Relaxed surfaces of ZnBe2Ir2 (I4/mmm)

Miller indices refer to the conventional cell with roughly a = 2.9 Å, c = 13.9 Å. A slab's termination, or an adsorbate's site, needn't be the most stable one. Unless it was free, the lattice is the bulk crystal's, which may come from another functional.

A (110) slab (8 Be, 8 Ir and 4 Zn atoms), relaxed in RPBE:
20
Lattice="4.0874 0 0 -2.0437 7.1206 0 0 0 20.4511" pbc="T T F"
Zn 0 0 6.924
Ir 2.045 1.775 7.237
Be 0 3.034 7.224
Be 2.043 4.087 7.224
Ir -0.001 5.345 7.237
Zn 2.044 0 9.219
Ir 0 1.763 9.2
Be 2.044 2.953 9.244
Be 0 4.168 9.244
Ir 2.043 5.358 9.2
Zn 0 0 11.232
Be 0 2.953 11.207
Be 2.043 4.168 11.207
Ir 2.044 1.763 11.251
Ir 0 5.358 11.251
Ir 0.001 1.775 13.214
Be 2.044 3.034 13.228
Be 0 4.087 13.228
Ir 2.043 5.345 13.214
Zn 2.044 0 13.527

A (110) slab with C added as an adsorbate (16 Be, 1 C, 16 Ir and 8 Zn atoms), relaxed in RPBE with the first 20 atoms held:
41
Lattice="2.0437 7.1206 0 -8.1748 0 0 0 0 20.4511" pbc="T T F"
Zn -4.087 0 5.674
Zn 0 0 5.674
Ir -6.13 1.775 5.987
Ir -2.043 1.775 5.987
Be -4.087 3.034 5.974
Be 0 3.034 5.974
Be -6.131 4.087 5.974
Be -2.044 4.087 5.974
Ir -4.088 5.345 5.987
Ir -0.001 5.345 5.987
Ir -4.087 1.763 7.95
Ir 0 1.763 7.95
Ir -6.131 5.358 7.95
Ir -2.044 5.358 7.95
Zn -6.131 0 7.969
Zn -2.044 0 7.969
Be -6.131 2.953 7.994
Be -2.043 2.953 7.994
Be -4.088 4.168 7.994
Be 0 4.168 7.994
Zn -4.087 0.013 9.957
Ir -2.038 1.795 9.954
Be -4.109 2.922 9.959
Be 0.018 2.939 9.98
Be -6.128 4.14 9.956
Be -2.061 4.177 9.952
Ir -4.097 5.347 9.989
Ir -0.002 5.338 10.009
Zn 2.033 7.107 10.004
Ir -6.137 1.731 10.074
Ir -2.108 5.416 11.948
Ir -3.875 1.667 12.033
Ir -0.19 1.707 12.036
Be -6.123 2.998 11.967
Be -4.083 4.04 11.965
Be 0.028 4.122 12.017
Ir -6.06 5.271 11.973
Be -2.029 3.221 12.073
Zn -6.149 0.064 12.201
C -2.035 1.525 12.598
Zn 0.045 6.591 12.679

A (110) slab with C added as an adsorbate (16 Be, 1 C, 16 Ir and 8 Zn atoms), relaxed in RPBE with the first 20 atoms held:
41
Lattice="2.0437 7.1206 0 -8.1748 0 0 0 0 20.4511" pbc="T T F"
Zn -4.087 0 5.674
Zn 0 0 5.674
Ir -6.13 1.775 5.987
Ir -2.043 1.775 5.987
Be -4.087 3.034 5.974
Be 0 3.034 5.974
Be -6.131 4.087 5.974
Be -2.044 4.087 5.974
Ir -4.088 5.345 5.987
Ir -0.001 5.345 5.987
Ir -4.087 1.763 7.95
Ir 0 1.763 7.95
Ir -6.131 5.358 7.95
Ir -2.044 5.358 7.95
Zn -6.131 0 7.969
Zn -2.044 0 7.969
Be -6.131 2.953 7.994
Be -2.043 2.953 7.994
Be -4.088 4.168 7.994
Be 0 4.168 7.994
Zn -4.087 0 9.918
Be -0.013 2.99 9.95
Be -6.118 4.13 9.95
Ir -6.143 1.731 9.973
Ir -2.007 1.775 10.01
Be -4.087 2.923 9.982
Be -2.044 4.198 9.982
Ir -4.124 5.346 10.01
Ir 0.012 5.389 9.973
Zn 0 0 10.098
Ir -3.934 1.591 11.965
Be -5.809 2.741 11.997
Be -2.105 3.054 11.988
Be -4.026 4.067 11.988
Be -0.322 4.38 11.997
Ir -2.197 5.53 11.965
Ir 0.083 2.055 12.094
Ir -6.214 5.066 12.094
Zn -6.288 0.022 12.224
Zn 0.157 7.099 12.224
C 1.022 3.56 12.842

A (110) slab (16 Be, 16 Ir and 8 Zn atoms), relaxed in RPBE with the first 20 atoms held:
40
Lattice="2.0437 7.1206 0 -8.1748 0 0 0 0 20.4511" pbc="T T F"
Zn -4.087 0 5.674
Zn 0 0 5.674
Ir -6.13 1.775 5.987
Ir -2.043 1.775 5.987
Be -4.087 3.034 5.974
Be 0 3.034 5.974
Be -6.131 4.087 5.974
Be -2.044 4.087 5.974
Ir -4.088 5.345 5.987
Ir -0.001 5.345 5.987
Ir -4.087 1.763 7.95
Ir 0 1.763 7.95
Ir -6.131 5.358 7.95
Ir -2.044 5.358 7.95
Zn -6.131 0 7.969
Zn -2.044 0 7.969
Be -6.131 2.953 7.994
Be -2.043 2.953 7.994
Be -4.088 4.168 7.994
Be 0 4.168 7.994
Ir -6.134 1.764 9.997
Ir -2.046 1.761 9.999
Be -4.09 2.948 9.96
Be -0.003 2.949 9.959
Be -6.135 4.17 9.958
Be -2.046 4.169 9.956
Ir -4.09 5.355 9.998
Ir -0.003 5.358 9.998
Zn -2.047 7.12 9.985
Zn 2.041 7.119 9.986
Ir -4.09 1.776 11.961
Ir -0.004 1.777 11.961
Be -6.135 3.027 11.979
Be -2.048 3.029 11.976
Be -4.093 4.091 11.979
Be -0.005 4.09 11.977
Ir -6.136 5.344 11.961
Ir -2.047 5.344 11.959
Zn -2.046 0 12.275
Zn -4.091 7.12 12.28
